Relaxed point defects in In5Te3P3 (P2221)

Each is one defect in a periodic cell, named by the atoms that it adds and removes. Nearby atoms may have rearranged, and its site needn't be the most stable one. Unless it was free, the lattice is the bulk crystal's, which may come from another functional.

One interstitial P atom (In40P25Te24, charge +1), loosely relaxed in r2SCAN+rVV10:
89
Lattice="0 12.0641 0 0 6.032 -11.9921 -18.1745 0 0" pbc="T T T"
In -4.915 15.082 -11.953
In -13.326 18.064 -11.984
P -18.166 17.35 -10.869
Te -3.037 10.83 -10.754
Te -3.089 16.756 -10.702
Te -0.02 13.352 -10.626
P -11.95 7.544 -10.493
P -6.202 7.554 -10.51
P -9.074 10.52 -10.506
P -11.86 13.544 -10.514
P -6.295 13.546 -10.477
P -9.075 16.611 -10.511
Te -15.146 10.784 -10.352
Te -15.093 16.715 -10.298
Te -17.903 7.626 -10.25
In -10.511 6.031 -8.998
In -4.843 6.011 -8.996
In -13.397 9.046 -9.002
In -7.643 9.037 -9.007
In -10.481 12.022 -8.994
In -4.82 12.101 -8.99
In -13.259 15.062 -9.023
In -7.693 15.084 -8.996
In -1.445 15.105 -9.048
In -1.711 9.178 -8.933
Te -18.117 10.858 -7.66
Te -15.134 13.393 -7.737
Te -15.155 7.349 -7.641
P -11.896 4.503 -7.475
P -6.231 4.494 -7.493
Te -0.003 4.821 -7.518
P -9.06 7.527 -7.512
P -11.953 10.54 -7.503
P -6.201 10.54 -7.509
P -9.074 13.547 -7.493
Te -3.01 7.321 -7.287
Te -2.968 13.396 -7.336
In -16.721 15.05 -6.06
In -13.337 6.01 -5.999
In -7.636 6.025 -5.999
In -10.49 9.04 -6.03
In -16.809 9.073 -6.028
In -4.793 9.053 -5.978
In -13.368 12.076 -6.017
In -7.623 12.057 -6.003
In -10.47 15.065 -5.989
In -4.77 15.076 -6.002
Te -2.972 4.719 -4.71
Te -2.976 10.777 -4.716
P -9.055 4.518 -4.499
P -11.9 7.522 -4.526
P -6.212 7.542 -4.496
P -9.08 10.555 -4.527
Te -18.148 13.248 -4.543
P -11.928 13.564 -4.518
P -6.195 13.573 -4.499
Te -15.169 4.668 -4.354
Te -18.152 7.414 -4.312
Te -15.161 10.714 -4.347
In -1.398 3.002 -3.069
In -13.334 9.036 -3.061
In -13.334 3.022 -3.034
In -7.644 3.003 -3.01
In -10.482 6.022 -3.007
In -4.77 6.043 -3.008
In -7.666 9.049 -3.026
In -10.503 12.048 -3.016
In -4.769 12.073 -2.999
In -1.523 9.192 -2.864
Te -15.103 7.284 -1.774
Te -15.118 1.309 -1.718
P -9.077 1.494 -1.518
P -11.911 4.502 -1.516
P -6.209 4.52 -1.531
Te -0.079 4.85 -1.529
P -9.061 7.531 -1.515
P -11.933 10.529 -1.522
P -6.229 10.561 -1.547
Te -18.006 11.045 -1.412
Te -2.95 1.354 -1.323
Te -3.04 7.407 -1.27
In -16.589 3.162 -0.21
In -16.536 8.986 -0.065
In -10.5 2.987 -0.008
In -4.795 3.023 -0.028
In -13.296 6.037 -0.021
In -7.663 5.997 -0.015
In -10.473 9.048 -0.02
In -7.632 12.07 -0.024

One interstitial P atom (In40P25Te24, charge +3), loosely relaxed in r2SCAN+rVV10:
89
Lattice="0 12.0641 0 0 6.032 -11.9921 -18.1745 0 0" pbc="T T T"
In -7.651 6.044 -11.988
In -7.668 12.057 -11.986
P -0.447 11.113 -10.897
Te -0.08 7.278 -10.707
Te -3.013 16.774 -10.7
P -11.964 7.543 -10.511
P -6.205 7.579 -10.495
P -9.103 10.561 -10.5
P -11.956 13.593 -10.499
P -6.235 13.602 -10.504
P -9.085 16.605 -10.493
Te -3.021 10.552 -10.447
Te -15.202 16.774 -10.352
Te -15.162 10.737 -10.31
Te -18.037 13.484 -10.303
In -10.529 6.037 -8.997
In -4.817 6.04 -8.997
In -13.355 9.027 -8.972
In -7.673 9.068 -9.007
In -10.53 12.071 -9.001
In -13.395 15.087 -9.004
In -7.685 15.092 -8.986
In -4.835 12.205 -8.927
In -1.329 8.788 -8.785
In -1.695 15.175 -8.835
Te -18.059 4.795 -7.707
Te -15.192 7.341 -7.708
Te -15.172 13.382 -7.666
P -11.968 4.521 -7.5
P -6.21 4.507 -7.497
P -9.067 7.531 -7.511
P -11.941 10.544 -7.494
P -6.192 10.555 -7.525
P -9.082 13.559 -7.502
Te -0.031 10.779 -7.447
Te -3.025 7.216 -7.199
Te -2.971 13.338 -7.18
In -16.756 3.04 -6.025
In -13.381 6.039 -6.003
In -7.648 6.025 -5.996
In -16.694 8.997 -5.952
In -10.483 9.04 -6.013
In -4.796 9.043 -6.001
In -13.367 12.045 -5.996
In -7.644 12.056 -6.004
In -10.51 15.078 -6.02
In -4.812 3.032 -5.943
Te -2.986 10.692 -4.668
Te -2.965 4.697 -4.631
Te -0.039 7.165 -4.555
P -9.095 4.526 -4.513
P -11.935 7.538 -4.525
P -6.224 7.552 -4.498
P -9.075 10.555 -4.509
P -11.93 13.56 -4.525
P -6.226 13.569 -4.482
Te -18.158 13.368 -4.418
Te -15.178 4.678 -4.323
Te -15.177 10.727 -4.309
In -13.337 3.009 -3.04
In -7.692 3.01 -3.013
In -10.518 6.029 -3.004
In -4.795 6.062 -3.004
In -7.671 9.048 -3
In -1.445 8.955 -3.018
In -13.33 9.058 -3.034
In -4.788 12.048 -3.016
In -10.502 12.061 -3.009
In -1.51 3.007 -2.918
Te -15.162 1.273 -1.79
Te -15.151 7.338 -1.75
Te -0.076 10.835 -1.565
P -9.088 1.505 -1.496
P -11.959 4.518 -1.505
P -6.238 4.548 -1.54
P -9.084 7.532 -1.5
P -11.931 10.545 -1.508
P -6.231 10.566 -1.515
Te -18.13 4.998 -1.43
Te -2.984 1.278 -1.255
Te -3.006 7.323 -1.248
In -16.635 9.137 -0.207
In -4.851 2.988 -0.12
In -16.536 2.954 -0.032
In -10.519 3.014 -0.009
In -13.356 6.052 -0.011
In -10.497 9.05 -0.002
In -4.829 9.062 -0.023
In -13.364 12.053 -0.025

One interstitial P atom (In40P25Te24, charge -1), loosely relaxed in r2SCAN+rVV10:
89
Lattice="0 12.0641 0 0 6.032 -11.9921 -18.1745 0 0" pbc="T T T"
In -16.806 15.113 -11.97
In -4.793 15.154 -11.974
P -0.594 7.981 -11.392
Te -3.154 10.902 -10.76
Te -2.912 16.774 -10.686
P -6.215 7.538 -10.506
P -11.967 7.57 -10.508
P -9.068 10.556 -10.503
Te -18.163 13.291 -10.454
P -11.92 13.553 -10.527
P -6.289 13.645 -10.525
P -9.129 16.639 -10.527
Te -15.181 10.755 -10.329
Te -15.122 16.735 -10.304
Te -18.165 6.33 -9.626
In -1.323 9.197 -9.315
In -10.548 6.058 -9.002
In -4.71 6.068 -9.027
In -13.409 9.044 -8.991
In -7.646 9.042 -9.007
In -10.508 12.052 -9.014
In -4.899 12.134 -9.008
In -13.317 15.064 -9.023
In -7.695 15.145 -9.026
In -1.352 15.12 -8.927
Te -15.212 7.348 -7.698
Te -15.133 13.37 -7.713
P -6.209 4.572 -7.554
Te -0.013 10.912 -7.616
P -11.955 4.534 -7.495
P -9.094 7.547 -7.51
Te -2.891 7.522 -7.478
P -11.948 10.545 -7.511
P -6.25 10.571 -7.507
P -9.106 13.599 -7.533
Te -3.058 13.417 -7.344
Te -0.148 4.581 -6.961
In -4.752 9.044 -6.065
In -16.847 9.086 -6.097
In -10.511 3.036 -6.014
In -4.823 3.054 -6.026
In -13.406 6.039 -6.008
In -7.631 6.058 -6.023
In -10.521 9.046 -6.006
In -13.362 12.051 -6.005
In -7.687 12.081 -6.034
In -16.632 14.846 -5.825
Te -3.047 4.759 -4.715
Te -3.031 10.785 -4.713
P -9.095 4.564 -4.531
Te -18.136 7.344 -4.455
P -11.977 7.557 -4.514
P -6.211 7.575 -4.529
P -9.102 10.571 -4.52
P -11.94 13.582 -4.524
P -6.28 13.613 -4.55
Te -15.196 10.729 -4.373
Te -15.146 4.68 -4.285
Te -0.01 13.147 -4.336
In -13.341 3.006 -2.986
In -7.689 3.047 -3.029
In -1.434 3.055 -3.034
In -10.533 6.052 -3.022
In -4.805 6.068 -3
In -13.413 9.066 -3.02
In -7.658 9.061 -3.034
In -1.431 9.167 -3.003
In -10.523 12.07 -3.014
In -4.858 12.116 -3.04
Te -15.171 1.348 -1.688
Te -18.171 4.987 -1.722
Te -15.196 7.391 -1.681
P -9.101 1.526 -1.52
P -11.936 4.535 -1.5
P -6.262 4.551 -1.533
P -9.1 7.557 -1.535
P -11.971 10.566 -1.519
P -6.25 10.569 -1.541
Te -18.151 10.928 -1.456
Te -3.065 1.362 -1.359
Te -3.002 7.454 -1.361
In -16.755 3.191 -0.144
In -13.379 0.014 -0.009
In -7.654 0.016 -0.032
In -10.507 3.03 -0.001
In -4.838 3.056 -0.019
In -13.388 6.047 -0.027
In -7.673 6.059 -0.021
In -10.521 9.063 -0.031

One interstitial P atom (In40P25Te24, charge -3), loosely relaxed in r2SCAN+rVV10:
89
Lattice="0 12.0641 0 0 6.032 -11.9921 -18.1745 0 0" pbc="T T T"
In -10.438 9.049 -11.962
In -13.388 12.012 -11.988
In -7.624 11.956 -11.901
In -4.838 15.119 -11.861
P -5.199 7.215 -11.591
P -7.141 8.111 -11.418
Te -2.798 10.982 -10.572
P -11.915 7.5 -10.506
P -11.946 13.505 -10.496
Te -3.114 16.8 -10.477
Te -18.104 7.234 -10.397
P -9.017 10.465 -10.366
Te -18.085 13.298 -10.412
P -6.22 13.524 -10.415
P -9.173 16.43 -10.403
Te -15.173 10.627 -10.347
Te -15.127 16.752 -10.331
In -10.526 5.981 -8.967
In -13.351 8.985 -9.004
In -1.39 9.091 -8.967
In -10.456 12.017 -9
In -13.316 15.062 -9.022
In -1.479 15.096 -9.001
In -5.087 6.546 -8.936
In -7.333 8.616 -8.935
In -4.787 12.052 -8.893
In -7.6 15.043 -8.881
Te -15.167 13.324 -7.87
Te -15.165 7.317 -7.664
P -11.94 4.469 -7.453
P -6.121 4.481 -7.455
Te -0.024 4.849 -7.485
P -9.095 7.434 -7.454
P -11.943 10.506 -7.511
P -6.215 10.503 -7.467
Te -18.114 10.878 -7.443
P -9.05 13.501 -7.42
Te -2.863 7.44 -7.248
Te -2.953 13.372 -7.221
In -16.616 15.095 -6.208
In -13.451 12.01 -6.103
In -7.637 5.91 -5.99
In -13.345 6.019 -5.979
In -16.786 8.994 -5.984
In -10.484 8.996 -6.026
In -4.677 9.134 -5.952
In -10.469 15.033 -5.962
In -7.555 12.032 -5.883
In -4.824 15.01 -5.886
Te -3.02 4.822 -4.79
P -6.22 7.56 -4.596
Te -17.976 13.337 -4.643
P -12.07 13.546 -4.619
P -11.918 7.513 -4.482
P -9.094 10.494 -4.506
P -9.057 4.453 -4.424
Te -15.166 4.672 -4.356
Te -18.148 7.256 -4.363
Te -3.193 10.865 -4.352
Te -15.16 10.679 -4.33
P -6.14 13.511 -4.275
In -1.124 3.282 -3.344
In -10.668 11.997 -3.166
In -13.377 2.984 -3.01
In -10.507 5.968 -2.98
In -4.808 6.136 -3.039
In -13.373 8.988 -2.988
In -7.655 8.956 -3.014
In -1.457 9.148 -2.995
In -7.634 2.943 -2.852
In -4.855 12.324 -2.289
Te -15.172 1.277 -1.716
P -9.345 1.426 -1.671
Te -15.179 7.314 -1.683
Te -2.393 1.563 -1.578
P -11.959 4.467 -1.483
P -6.12 4.576 -1.522
Te -18.09 4.925 -1.478
P -9.048 7.431 -1.483
P -11.936 10.484 -1.506
Te -18.113 10.889 -1.486
P -6.377 10.433 -1.405
Te -3.03 7.451 -1.307
In -4.184 3.322 -0.326
In -16.81 2.954 -0.055
In -8.035 11.907 -0.088
In -10.502 8.93 -0.018
In -16.748 9.04 -0.013
In -13.337 12.044 -0.029

One interstitial P atom (In40P25Te24, charge +2, atomic moments summing to 0.5 μB), loosely relaxed in r2SCAN+rVV10:
89
Lattice="0 12.0641 0 0 6.032 -11.9921 -18.1745 0 0" pbc="T T T"
P -0.173 11.236 -10.905
Te -0.069 7.309 -10.661
Te -3.026 16.789 -10.719
Te -3.129 10.634 -10.59
P -11.924 7.532 -10.501
P -6.273 7.516 -10.473
P -9.098 10.559 -10.493
P -11.961 13.58 -10.484
P -6.238 13.58 -10.492
P -9.098 16.569 -10.491
Te -15.105 10.704 -10.303
Te -17.887 13.582 -10.267
Te -15.187 16.795 -10.346
In -10.52 6.008 -8.988
In -4.822 6.032 -8.988
In -13.312 9.014 -8.965
In -7.694 9.041 -8.989
In -10.526 12.061 -8.989
In -4.871 12.082 -8.953
In -13.411 15.079 -8.997
In -7.676 15.074 -8.988
In -1.459 8.956 -8.941
In -1.69 15.152 -8.896
Te -18.103 4.794 -7.687
Te -15.185 7.344 -7.715
Te -15.166 13.377 -7.633
P -11.978 4.511 -7.495
P -6.214 4.496 -7.493
P -9.085 7.511 -7.49
P -11.928 10.54 -7.47
P -6.244 10.525 -7.482
Te -0.043 10.822 -7.502
P -9.084 13.556 -7.494
Te -3.005 7.281 -7.266
Te -3.005 13.327 -7.248
In -16.794 3.039 -6.018
In -4.808 3.005 -5.962
In -13.39 6.039 -6.004
In -7.643 6.015 -5.99
In -16.734 9.02 -6.017
In -10.483 9.031 -5.99
In -4.796 9.028 -5.993
In -13.362 12.042 -5.978
In -7.661 12.051 -5.983
In -10.518 15.071 -6.019
Te -2.979 4.7 -4.657
Te -2.993 10.718 -4.689
Te -0.026 7.193 -4.567
P -9.1 4.516 -4.514
P -11.944 7.531 -4.518
P -6.218 7.53 -4.484
P -9.082 10.546 -4.486
P -11.926 13.555 -4.51
P -6.229 13.562 -4.48
Te -15.182 4.681 -4.329
Te -15.194 10.708 -4.327
Te -18.157 13.405 -4.347
In -13.351 3.004 -3.04
In -7.692 3.005 -3.013
In -10.521 6.019 -3.007
In -4.794 6.03 -2.987
In -7.666 9.033 -2.995
In -1.437 8.986 -3.044
In -13.342 9.058 -3.036
In -10.508 12.054 -2.994
In -4.786 12.053 -3.003
In -1.525 3.073 -2.87
Te -15.142 1.255 -1.771
Te -15.135 7.336 -1.737
P -9.084 1.492 -1.495
P -11.952 4.503 -1.508
P -6.253 4.521 -1.529
Te -18.023 4.999 -1.452
P -9.094 7.523 -1.501
P -11.938 10.537 -1.501
P -6.224 10.544 -1.512
Te -0.097 10.854 -1.547
Te -3.027 1.321 -1.251
Te -2.98 7.339 -1.284
In -16.601 9.181 -0.228
In -16.535 2.949 -0.033
In -10.502 3.012 -0.008
In -4.913 2.981 -0.016
In -13.339 6.032 -0.003
In -7.666 6.023 -0.001
In -10.514 9.028 0
In -4.821 9.032 -0.015
In -7.672 12.033 0.001
In -13.341 12.063 -0.01

One interstitial Te atom (In40P24Te25, charge -2), relaxed in r2SCAN+rVV10:
89
Lattice="0 12.0641 0 0 6.032 -11.9921 -18.1745 0 0" pbc="T T T"
In -7.605 6.064 -11.955
In -16.76 9.095 -11.967
In -10.467 9.078 -11.969
In -13.319 12.114 -11.982
In -10.493 15.136 -11.953
In -4.754 15.133 -11.969
In -13.379 6.068 -11.948
In -4.819 9.103 -11.939
In -7.636 12.128 -11.944
In -16.869 15.22 -11.949
Te -2.979 16.886 -10.694
Te -2.971 10.73 -10.616
P -11.898 7.573 -10.481
P -9.061 10.599 -10.469
Te -18.107 13.255 -10.498
P -11.891 13.604 -10.453
P -6.211 13.656 -10.455
P -9.057 16.638 -10.454
P -6.203 7.568 -10.424
Te -15.12 10.771 -10.306
Te -18.004 7.341 -10.246
Te -15.094 16.765 -10.232
In -1.406 15.102 -9.099
In -13.329 9.081 -8.993
In -7.655 9.085 -8.973
In -10.469 12.099 -8.954
In -4.772 12.134 -8.989
In -10.491 6.067 -8.949
In -4.755 6.052 -8.934
In -1.485 9.058 -8.886
In -13.315 15.094 -8.939
In -7.645 15.128 -8.943
Te -15.115 7.433 -7.678
Te -15.131 13.424 -7.632
Te -0.04 4.794 -7.507
P -11.895 10.583 -7.48
P -6.243 10.632 -7.521
P -11.915 4.565 -7.433
P -6.213 4.562 -7.441
P -9.048 7.57 -7.45
Te -0.04 10.898 -7.428
P -9.07 13.624 -7.449
Te -2.972 13.494 -7.347
Te -3.023 7.394 -7.186
In -16.758 3.042 -5.96
In -4.786 3.033 -5.955
In -13.389 6.083 -5.969
In -16.817 9.047 -5.974
In -10.487 9.077 -5.962
In -4.789 9.215 -5.959
In -13.302 12.092 -5.962
In -7.637 12.114 -5.968
In -10.466 3.087 -5.943
In -7.582 6.112 -5.923
Te -17.84 6.798 -4.832
Te -3.033 11.002 -4.761
Te -3.022 4.699 -4.598
P -9.049 4.605 -4.453
P -11.934 7.581 -4.467
P -9.049 10.581 -4.47
P -11.864 13.605 -4.474
P -6.133 7.612 -4.428
Te -15.117 10.752 -4.353
Te -18.105 13.269 -4.413
P -6.243 13.63 -4.45
Te -15.123 4.705 -4.258
In -2.248 8.131 -3.879
In -13.321 3.014 -2.97
In -1.393 3.019 -2.969
In -7.675 3.056 -2.958
In -10.507 6.081 -2.956
In -13.371 9.082 -2.97
In -7.628 9.072 -2.967
In -10.481 12.076 -2.965
In -4.784 12.118 -2.988
In -4.759 6.085 -2.853
Te -17.963 9.291 -2.86
Te -15.159 1.361 -1.656
Te -15.138 7.452 -1.575
P -9.056 1.517 -1.463
P -11.899 4.541 -1.463
Te -18.169 4.866 -1.492
P -9.072 7.589 -1.46
P -11.938 10.592 -1.463
P -6.197 10.594 -1.482
P -6.259 4.547 -1.447
Te -3.022 1.409 -1.269
Te -3.012 7.256 -1.026
Te -0.041 11.393 -0.931

One interstitial Te atom (In40P24Te25, charge -1, atomic moments summing to 0.5 μB), loosely relaxed in r2SCAN+rVV10:
89
Lattice="0 12.0641 0 0 6.032 -11.9921 -18.1745 0 0" pbc="T T T"
In -13.385 6.07 -11.953
In -7.615 6.062 -11.955
In -16.739 9.088 -11.963
In -10.476 9.077 -11.973
In -13.316 12.111 -11.971
In -7.637 12.121 -11.956
In -10.494 15.135 -11.954
In -4.766 15.124 -11.972
In -4.809 9.088 -11.949
In -16.809 15.217 -11.873
Te -2.985 16.833 -10.666
Te -2.988 10.761 -10.641
P -11.914 7.579 -10.483
P -9.064 10.599 -10.481
Te -18.163 13.241 -10.546
P -11.892 13.608 -10.451
P -6.205 13.636 -10.461
P -9.061 16.637 -10.455
P -6.206 7.569 -10.435
Te -15.131 10.777 -10.299
Te -18.019 7.362 -10.23
Te -15.079 16.788 -10.193
In -1.396 15.056 -9.065
In -4.776 6.039 -8.952
In -10.506 6.069 -8.958
In -13.335 9.092 -8.986
In -7.672 9.077 -8.984
In -10.462 12.103 -8.964
In -4.78 12.119 -8.973
In -7.643 15.123 -8.958
In -1.465 9.121 -8.897
In -13.303 15.096 -8.924
Te -15.117 7.433 -7.657
Te -15.136 13.429 -7.638
Te -0.047 4.767 -7.499
P -9.063 7.567 -7.458
P -11.885 10.586 -7.489
P -6.262 10.618 -7.523
P -9.061 13.622 -7.453
P -11.908 4.566 -7.427
P -6.217 4.555 -7.449
Te -0.023 10.918 -7.406
Te -2.976 13.448 -7.309
Te -3.028 7.408 -7.249
In -4.787 3.032 -5.971
In -13.381 6.074 -5.959
In -16.791 9.063 -5.958
In -10.492 9.076 -5.963
In -4.837 9.156 -6.003
In -13.273 12.116 -5.99
In -7.641 12.109 -5.961
In -16.752 3.026 -5.946
In -10.457 3.085 -5.947
In -7.609 6.093 -5.942
Te -17.96 6.842 -4.844
Te -3.044 10.882 -4.75
Te -3.019 4.706 -4.621
P -11.93 7.576 -4.463
P -9.063 10.587 -4.469
P -11.875 13.627 -4.474
P -6.219 13.614 -4.453
P -9.044 4.592 -4.449
P -6.168 7.594 -4.445
Te -15.065 10.769 -4.373
Te -18.141 13.261 -4.424
Te -15.141 4.716 -4.258
In -2.07 8.294 -3.747
In -13.339 3.023 -2.956
In -7.668 3.036 -2.965
In -1.387 3.029 -2.972
In -10.503 6.073 -2.957
In -13.356 9.083 -2.963
In -7.642 9.075 -2.972
In -10.497 12.086 -2.965
In -4.781 12.096 -2.973
In -4.806 6.034 -2.906
Te -17.866 9.422 -2.812
Te -15.173 1.349 -1.67
Te -15.134 7.463 -1.559
P -9.06 1.515 -1.463
P -11.908 4.545 -1.464
P -6.26 4.53 -1.452
Te -18.161 4.854 -1.483
P -9.073 7.588 -1.462
P -11.938 10.597 -1.457
P -6.205 10.583 -1.48
Te -3.009 1.393 -1.277
Te -3.015 7.293 -1.171
Te -18.164 11.417 -0.842

One interstitial In atom (In41P24Te24, charge +3), relaxed in r2SCAN+rVV10:
89
Lattice="0 12.0641 0 0 6.032 -11.9921 -18.1745 0 0" pbc="T T T"
In -7.713 6.049 -11.974
In -13.399 6.051 -11.982
In -1.471 6.063 -11.986
In -10.537 9.057 -11.974
In -13.393 12.086 -11.984
In -7.713 12.081 -11.976
In -10.535 15.105 -11.983
In -4.914 9.147 -11.878
In -16.632 15.022 -11.911
Te -3.006 10.787 -10.69
Te -0.063 13.255 -10.573
P -11.98 7.557 -10.484
P -6.276 7.558 -10.464
P -9.122 10.572 -10.476
P -11.97 13.597 -10.496
P -6.266 13.582 -10.469
P -9.12 16.61 -10.474
Te -3.166 16.517 -10.396
Te -15.192 10.772 -10.271
Te -15.196 16.795 -10.27
Te -17.975 7.395 -10.234
In -10.551 6.053 -8.974
In -13.376 9.072 -8.977
In -7.717 9.079 -8.959
In -10.547 12.088 -8.983
In -4.817 12.097 -8.972
In -13.369 15.091 -8.976
In -7.698 15.108 -8.98
In -4.885 6.153 -8.88
In -1.555 9.184 -8.891
In -1.226 14.942 -8.789
Te -15.175 7.387 -7.654
Te -15.189 13.39 -7.708
P -11.969 4.534 -7.469
P -6.247 4.532 -7.47
P -9.111 7.546 -7.473
P -11.962 10.572 -7.476
P -6.24 10.571 -7.49
Te -18.15 10.897 -7.484
P -9.108 13.589 -7.488
Te -0.024 4.854 -7.381
Te -2.974 7.378 -7.261
Te -3.01 13.355 -7.249
In -16.649 3.031 -5.998
In -10.523 3.032 -5.981
In -4.804 3.026 -5.981
In -13.386 6.041 -5.972
In -7.685 6.046 -5.966
In -16.756 9.06 -5.983
In -10.532 9.062 -5.982
In -4.837 9.063 -5.983
In -13.385 12.091 -5.999
In -7.69 12.081 -5.994
Te -3.022 4.773 -4.715
Te -2.984 10.75 -4.696
Te -0.014 13.281 -4.589
P -9.106 4.538 -4.474
Te -18.15 7.228 -4.471
P -11.962 7.552 -4.489
P -6.236 7.557 -4.471
P -9.113 10.579 -4.489
P -11.967 13.59 -4.495
P -6.25 13.591 -4.49
Te -15.189 4.725 -4.277
Te -15.172 10.74 -4.32
In -1.205 3.207 -3.195
In -1.563 8.941 -3.072
In -4.89 11.972 -3.072
In -13.372 3.032 -2.994
In -7.697 3.019 -2.981
In -10.546 6.036 -2.98
In -4.818 6.029 -2.984
In -7.717 9.045 -3.005
In -13.376 9.057 -2.993
In -10.549 12.073 -2.987
Te -15.203 1.325 -1.708
Te -15.199 7.355 -1.709
Te -17.985 10.733 -1.735
Te -3.166 1.63 -1.586
P -9.118 1.518 -1.487
P -11.975 4.528 -1.472
P -6.268 4.546 -1.488
P -9.123 7.555 -1.487
P -11.981 10.57 -1.481
P -6.282 10.566 -1.493
Te -0.076 4.877 -1.375
Te -3.002 7.335 -1.265
In -16.626 3.106 -0.067
In -4.914 8.978 -0.082

One interstitial In atom (In41P24Te24, charge +1), loosely relaxed in r2SCAN+rVV10:
89
Lattice="0 12.0641 0 0 6.032 -11.9921 -18.1745 0 0" pbc="T T T"
In -4.779 15.074 -11.979
Te -0.343 13.917 -10.918
Te -0.03 7.158 -10.592
Te -3.057 16.816 -10.632
P -11.888 7.548 -10.505
P -6.276 7.555 -10.505
P -9.084 10.58 -10.498
Te -3.084 10.554 -10.522
In -0.015 11.15 -10.524
P -11.947 13.596 -10.505
P -6.207 13.571 -10.491
P -9.065 16.566 -10.498
Te -15.061 10.643 -10.393
Te -15.127 16.888 -10.273
In -10.484 6.016 -9.008
In -4.878 6.058 -8.993
In -13.275 9.031 -8.968
In -7.672 9.073 -8.996
In -10.512 12.084 -9.005
In -4.809 12.099 -8.953
In -13.389 15.082 -9.007
In -7.651 15.061 -8.994
In -1.439 8.786 -8.856
In -1.537 15.259 -8.81
Te -15.143 7.414 -7.669
Te -15.23 13.412 -7.721
P -11.935 4.512 -7.52
P -6.221 4.489 -7.491
Te -18.058 4.932 -7.54
P -9.072 7.534 -7.502
P -11.91 10.569 -7.483
P -6.219 10.553 -7.484
P -9.066 13.555 -7.495
Te -0.125 10.733 -7.367
Te -2.953 13.368 -7.266
Te -3.07 7.211 -7.194
In -4.787 3.004 -5.969
In -16.736 3.094 -5.996
In -13.345 6.024 -6.021
In -7.647 6.016 -6.005
In -4.807 9.042 -5.981
In -10.473 9.052 -5.991
In -13.402 12.066 -6.046
In -7.646 12.051 -5.977
In -10.499 15.072 -6.024
In -16.733 8.998 -5.904
Te -2.976 10.684 -4.667
Te -2.993 4.649 -4.613
Te -0.007 13.319 -4.589
P -11.954 13.57 -4.55
P -9.084 4.515 -4.517
Te -0.034 7.164 -4.494
P -11.924 7.542 -4.524
P -6.245 7.542 -4.499
P -9.075 10.558 -4.476
P -6.206 13.557 -4.482
Te -15.128 4.743 -4.31
Te -15.165 10.751 -4.328
In -13.334 3.031 -3.039
In -7.67 3.002 -3.018
In -1.42 2.972 -2.964
In -10.492 6.036 -3.018
In -4.81 6.052 -3.007
In -1.398 8.991 -2.961
In -13.339 9.063 -3.046
In -7.647 9.051 -2.98
In -4.751 12.05 -2.998
In -10.533 12.073 -3.02
Te -15.1 1.279 -1.758
Te -18.1 10.982 -1.771
Te -17.94 4.816 -1.743
Te -15.161 7.421 -1.676
P -9.089 1.494 -1.515
P -11.923 4.528 -1.518
P -6.233 4.514 -1.536
P -9.065 7.524 -1.499
P -11.924 10.537 -1.505
P -6.191 10.55 -1.497
Te -2.964 1.3 -1.263
Te -3.011 7.304 -1.288
In -16.551 9.378 -0.171
In -16.704 2.906 -0.09
In -4.851 2.973 -0.055
In -13.305 0.02 -0.015
In -10.48 3.032 -0.017
In -7.629 6.018 -0.003
In -13.328 6.061 -0.038
In -10.485 9.038 -0.01
In -7.66 12.041 -0.015

One interstitial In atom (In41P24Te24, charge +2, atomic moments summing to 0.6 μB), loosely relaxed in r2SCAN+rVV10:
89
Lattice="0 12.0641 0 0 6.032 -11.9921 -18.1745 0 0" pbc="T T T"
In -4.779 15.077 -11.984
Te -0.344 13.918 -10.903
Te -3.044 10.597 -10.555
Te -3.054 16.824 -10.636
Te -0.01 7.181 -10.542
P -11.898 7.557 -10.506
P -6.26 7.566 -10.506
P -9.079 10.58 -10.5
P -11.945 13.594 -10.51
P -6.199 13.573 -10.49
P -9.067 16.574 -10.499
Te -15.063 10.628 -10.435
In -18.109 11.243 -10.432
Te -15.124 16.862 -10.286
In -10.492 6.021 -9.007
In -4.882 6.056 -8.99
In -13.285 9.023 -8.952
In -7.667 9.076 -8.997
In -10.512 12.078 -9.01
In -4.791 12.109 -8.954
In -13.376 15.079 -9.005
In -7.655 15.061 -8.997
In -1.539 8.777 -8.893
In -1.56 15.283 -8.787
Te -15.161 7.377 -7.713
Te -15.227 13.402 -7.733
P -11.946 4.518 -7.511
P -6.225 4.492 -7.49
Te -18.067 4.925 -7.506
P -9.072 7.537 -7.51
P -11.921 10.572 -7.485
P -6.205 10.558 -7.496
Te -0.163 10.767 -7.46
P -9.072 13.555 -7.5
Te -2.952 13.382 -7.252
Te -3.075 7.203 -7.179
In -4.793 3.018 -5.961
In -16.739 3.065 -6.001
In -13.364 6.03 -6.012
In -7.655 6.021 -6.01
In -16.709 9.003 -5.985
In -4.811 9.049 -5.977
In -10.473 9.053 -6
In -13.403 12.074 -6.043
In -7.639 12.056 -5.988
In -10.497 15.075 -6.025
Te -2.979 10.689 -4.659
Te -2.977 4.664 -4.615
P -11.949 13.566 -4.551
P -9.081 4.515 -4.518
Te -0.04 7.225 -4.527
P -11.925 7.541 -4.531
P -6.249 7.543 -4.506
P -9.069 10.559 -4.491
Te -18.142 13.324 -4.505
P -6.207 13.562 -4.483
Te -15.187 10.734 -4.354
Te -15.147 4.717 -4.308
In -13.339 9.063 -3.059
In -13.326 3.026 -3.041
In -7.672 3.002 -3.014
In -10.488 6.035 -3.022
In -4.825 6.046 -3.021
In -1.405 9.008 -2.953
In -7.649 9.054 -2.986
In -10.522 12.067 -3.024
In -4.761 12.059 -2.997
In -1.448 2.976 -2.938
Te -15.083 1.218 -1.804
Te -15.173 7.389 -1.728
Te -18.155 10.964 -1.654
P -9.09 1.494 -1.514
P -11.921 4.526 -1.521
P -6.232 4.516 -1.532
Te -17.995 4.775 -1.527
P -9.061 7.525 -1.503
P -11.923 10.53 -1.515
P -6.192 10.552 -1.499
Te -2.968 1.29 -1.254
Te -3.028 7.304 -1.314
In -16.501 9.335 -0.196
In -16.617 2.806 -0.097
In -4.838 2.983 -0.061
In -13.319 6.085 -0.068
In -13.292 0.009 -0.014
In -10.476 3.034 -0.015
In -7.628 6.025 -0.001
In -10.479 9.039 -0.014
In -7.655 12.051 -0.014
